Relaxed surfaces of La5N4 (Immm)

Miller indices refer to the conventional cell with roughly a = 3.7 Å, b = 5.3 Å, c = 18.9 Å. A slab's termination, or an adsorbate's site, needn't be the most stable one. Unless it was free, the lattice is the bulk crystal's, which may come from another functional.

A (011) slab (15 La and 12 N atoms), relaxed in r2SCAN:
27
Lattice="3.712 0 0 1.856 9.8111 0 0 0 29.8864" pbc="T T F"
La 3.712 8.345 7.839
N 1.856 6.935 8.423
La 3.712 4.977 8.911
La 3.712 1.468 9.625
N 1.856 3.275 9.597
N 3.712 9.402 9.908
La 1.856 7.643 10.856
N 3.712 5.725 11.2
La 1.856 4.135 11.888
La 1.856 0.228 13.015
N 1.856 8.434 13.373
La 3.712 6.544 13.943
N 1.856 4.714 14.508
La 3.712 2.89 14.943
N 1.856 1.065 15.378
La 1.856 9.047 15.943
N 3.712 7.157 16.514
La 1.856 5.552 16.871
La 1.856 1.645 17.998
N 3.712 0.055 18.687
La 3.712 7.948 19.03
N 1.856 6.189 19.979
N 1.856 2.504 20.289
La 3.712 4.311 20.261
La 3.712 0.803 20.976
N 3.712 8.656 21.463
La 1.856 7.246 22.048

A (013) slab (15 La and 12 N atoms), relaxed in r2SCAN:
27
Lattice="3.712 0 0 1.856 12.3679 0 0 0 27.0441" pbc="T T F"
La 1.856 9.242 8.074
La 1.856 0.019 8.797
N 3.712 8.237 9.124
La 3.712 3.242 9.453
N 1.856 11.058 9.633
N 1.856 4.471 10.121
La 1.856 6.736 10.34
N 1.856 1.501 10.488
La 3.712 9.727 11.292
La 3.712 0.497 11.963
N 1.856 8.385 12.401
La 1.856 3.629 12.586
N 3.712 11.431 13.276
La 3.712 6.878 13.522
N 3.712 2.324 13.768
La 1.856 10.126 14.458
N 1.856 5.37 14.643
La 1.856 0.89 15.081
La 3.712 4.028 15.752
N 1.856 12.254 16.556
La 1.856 7.019 16.705
N 1.856 9.284 16.924
N 1.856 2.697 17.411
La 3.712 10.513 17.591
N 3.712 5.518 17.92
La 3.712 1.368 18.247
La 1.856 4.513 18.971

A (001) slab (20 La and 16 N atoms), relaxed in r2SCAN:
36
Lattice="3.712 0 0 0 10.6496 0 0 0 34.526" pbc="T T F"
La 0 0 8.036
N 1.856 0 9.398
La 1.856 2.988 9.822
La 1.856 7.661 9.822
N 1.856 5.325 10.257
N 0 2.672 11.405
N 0 7.977 11.405
La 0 0 11.552
La 0 5.325 11.769
N 1.856 0 13.401
La 1.856 2.634 13.521
La 1.856 8.015 13.521
N 1.856 5.325 13.784
La 0 0 15.147
La 0 5.325 15.303
N 0 2.618 15.372
N 0 8.032 15.372
La 1.856 2.555 17.263
La 1.856 8.094 17.263
N 0 2.618 19.154
La 0 5.325 19.223
N 0 8.032 19.154
La 0 0 19.379
N 1.856 5.325 20.742
La 1.856 2.634 21.005
La 1.856 8.015 21.005
N 1.856 0 21.125
La 0 5.325 22.757
La 0 0 22.974
N 0 2.672 23.121
N 0 7.977 23.121
N 1.856 5.325 24.269
La 1.856 2.988 24.704
La 1.856 7.661 24.704
N 1.856 0 25.128
La 0 0 26.49

A (010) slab (20 La and 16 N atoms), relaxed in r2SCAN with the first 18 atoms held:
36
Lattice="3.712 0 0 0 18.886 0 0 0 23.6272" pbc="T T F"
La 1.856 2.08 10.482
N 0 3.695 10.482
La 1.856 5.682 10.482
N 0 7.583 10.482
La 1.856 9.443 10.482
N 0 11.303 10.482
La 1.856 13.204 10.482
N 0 15.191 10.482
La 1.856 16.806 10.482
La 0 0 13.145
N 1.856 1.86 13.145
La 0 3.761 13.145
N 1.856 5.748 13.145
La 0 7.363 13.145
La 0 11.523 13.145
N 1.856 13.138 13.145
La 0 15.125 13.145
N 1.856 17.026 13.145
La 0 0 7.698
La 0 3.69 7.912
La 0 7.263 7.93
La 0 11.623 7.93
La 0 15.196 7.912
N 1.856 1.826 8.019
N 1.856 5.695 7.953
N 1.856 13.191 7.953
N 1.856 17.06 8.019
N 0 7.617 15.608
N 0 11.269 15.608
La 1.856 2.18 15.697
N 0 3.748 15.674
La 1.856 5.753 15.715
La 1.856 13.133 15.715
N 0 15.138 15.674
La 1.856 16.706 15.697
La 1.856 9.443 15.929
